Relaxed point defects in BaSr2Nb6F20 (Cc)

Each is one defect in a periodic cell, named by the atoms that it adds and removes. Nearby atoms may have rearranged, and its site needn't be the most stable one. Unless it was free, the lattice is the bulk crystal's, which may come from another functional.

One Nb vacancy (Ba6F120Nb35Sr12, net moment 1 μB), relaxed in r2SCAN:
173
Lattice="-7.188 -12.429 -0.0091 0 24.858 0 -7.1808 -12.429 -16.0917" pbc="T T T"
F -13.772 -21.963 -16.059
F -12.262 -10.282 -16.062
F -11.597 0.912 -16.064
F -7.877 1.252 -16.081
F -10.026 3.223 -16.086
F -11.597 -15.551 -16.025
F -13.804 -13.63 -16.03
F -11.648 -7.428 -16.002
F -13.832 -5.465 -15.989
F -9.402 6.068 -16.023
Nb -13.846 -18.03 -15.034
Nb -8.758 -12.069 -14.999
Nb -8.741 -3.808 -15.029
Nb -13.335 1.184 -14.969
Nb -6.723 10.933 -15.007
Nb -13.351 -15.333 -14.94
Nb -13.389 -7.176 -14.9
Nb -6.768 2.575 -14.923
Nb -8.807 4.415 -14.914
F -8.402 -13.749 -13.751
F -8.356 -5.489 -13.782
F -12.636 -16.895 -13.69
F -7.764 -10.754 -13.681
F -7.838 -2.451 -13.679
F -12.65 -0.374 -13.711
F -8.467 2.742 -13.66
F -12.687 -8.725 -13.622
F -6.119 -7.003 -13.566
F -10.296 -3.704 -13.632
F -7.821 5.75 -13.608
F -6.172 9.504 -13.556
F -10.259 -11.843 -13.53
F -12.55 -5.924 -13.458
F -6.253 1.172 -13.464
F -12.474 2.457 -13.543
F -12.56 -14.15 -13.406
F -10.283 4.651 -13.438
F -9.565 -8.46 -12.845
F -9.549 8.217 -12.821
F -9.774 -0.072 -12.638
Sr -7.164 -8.737 -12.169
Sr -11.225 -2.029 -12.211
Sr -11.17 -18.389 -12.079
Ba -10.4 -6.084 -12.102
Sr -7.2 7.778 -12.125
Ba -10.392 -14.248 -12.004
Sr -11.146 -10.176 -11.995
Sr -7.265 -0.478 -12.02
Ba -10.606 2.263 -11.848
F -12.091 -20.539 -11.281
F -12.086 -12.342 -11.257
F -12.069 -4.143 -11.338
F -8.567 -12.697 -10.756
F -6.318 -10.705 -10.765
F -7.974 9.645 -10.757
F -5.732 11.317 -10.776
F -8.947 -10.147 -10.688
F -8.194 -7.112 -10.671
F -9.197 -1.866 -10.709
F -9.098 6.504 -10.691
F -11.283 -16.194 -10.592
F -11.258 -7.968 -10.574
F -8.294 1.199 -10.57
F -6.015 -5.476 -10.499
F -8.868 -4.533 -10.532
F -6.605 -2.494 -10.486
F -8.879 3.811 -10.475
F -6.543 5.804 -10.459
F -6.011 2.784 -10.435
Nb -7.746 -11.251 -9.465
Nb -7.236 11.08 -9.516
Nb -7.673 -5.693 -9.22
Nb -5.64 -3.864 -9.173
Nb -8.249 -3.004 -9.22
Nb -7.686 2.644 -9.169
Nb -8.196 5.343 -9.19
Nb -5.612 4.428 -9.138
F -9.069 -14.321 -8.573
F -9.61 -11.472 -8.491
F -5.839 12.67 -8.543
F -5.912 9.969 -8.374
F -6.902 -9.788 -8.255
F -6.622 -7.047 -8.064
F -9.384 -6.141 -8.138
F -9.994 -3.293 -8.141
F -7.808 -1.323 -8.087
F -9.426 2.268 -8.115
F -9.952 5.092 -8.101
F -7.713 7.031 -8.068
F -4.436 -5.096 -8.013
F -5.01 -2.244 -8.032
F -6.64 1.275 -8.019
F -4.433 3.167 -7.975
F -4.98 6.056 -8.009
Nb -8.671 -12.809 -7.267
Nb -8.788 -4.519 -6.983
Nb -6.185 -5.367 -6.932
Nb -6.73 -2.679 -6.939
Nb -6.188 2.956 -6.891
Nb -8.773 3.849 -6.933
Nb -6.689 5.65 -6.901
F -4.104 11.427 -6.812
Nb -6.505 -11.068 -6.684
Nb -6.005 11.237 -6.741
F -4.614 14.182 -6.684
F -8.499 -11.163 -5.99
F -7.883 10.588 -6.013
F -3.049 -0.674 -5.867
F -7.817 -5.838 -5.662
F -8.397 -2.889 -5.68
F -8.372 5.494 -5.654
F -5.501 -3.839 -5.628
F -7.811 2.503 -5.617
F -5.488 4.474 -5.585
F -3.13 7.688 -5.551
F -5.379 -6.634 -5.481
F -6.196 -1.29 -5.455
F -5.351 1.7 -5.457
F -6.183 7.017 -5.395
F -3.039 16.11 -5.426
F -5.619 9.927 -5.253
F -6.547 -9.776 -5.127
F -5.997 12.527 -5.052
F -2.386 -4.06 -4.816
F -2.405 4.307 -4.797
F -2.308 12.575 -4.76
Sr -3.981 -2.237 -4.169
Sr -7.186 0.489 -4.052
Ba -3.173 1.912 -4.112
Ba -3.282 10.208 -4.132
Sr -4.019 14.28 -4.1
Sr -7.254 -7.749 -3.982
Sr -4.052 6.028 -3.982
Ba -3.285 18.444 -3.985
Sr -7.297 8.713 -3.945
F -4.77 -0.055 -3.372
F -4.927 -8.357 -3.296
F -4.877 8.205 -3.231
F -1.97 -2.239 -2.726
F -1.932 6.044 -2.694
F -4.101 -4.395 -2.6
F -8.206 -1.101 -2.551
F -4.19 3.718 -2.566
F -4.125 12.054 -2.583
F -2.048 14.287 -2.615
F -8.249 -9.41 -2.53
F -6.538 -5.682 -2.498
F -1.683 0.438 -2.459
F -8.285 7.07 -2.485
F -1.66 8.753 -2.47
F -5.988 -2.663 -2.41
F -6.664 2.445 -2.4
F -6.061 5.468 -2.35
F -6.613 10.787 -2.449
F -5.987 13.834 -2.384
F -1.751 16.938 -2.37
Nb -1.061 -1.118 -1.183
Nb -0.995 7.198 -1.212
Nb -7.667 -10.859 -1.137
Nb -5.599 -4.32 -1.147
Nb -7.665 -2.531 -1.14
Nb -5.687 3.793 -1.085
Nb -5.64 12.151 -1.149
Nb -1.113 15.375 -1.108
Nb -0.535 18.06 -1.054
F -4.961 -5.978 -0.064
F -2.799 -0.84 -0.077
F -0.532 5.493 -0.125
F -2.742 7.389 -0.114
F -0.639 22.033 -0.081
F -2.182 2.002 -0.021
F -2.189 10.277 -0.021
F -5.033 10.498 -0.04
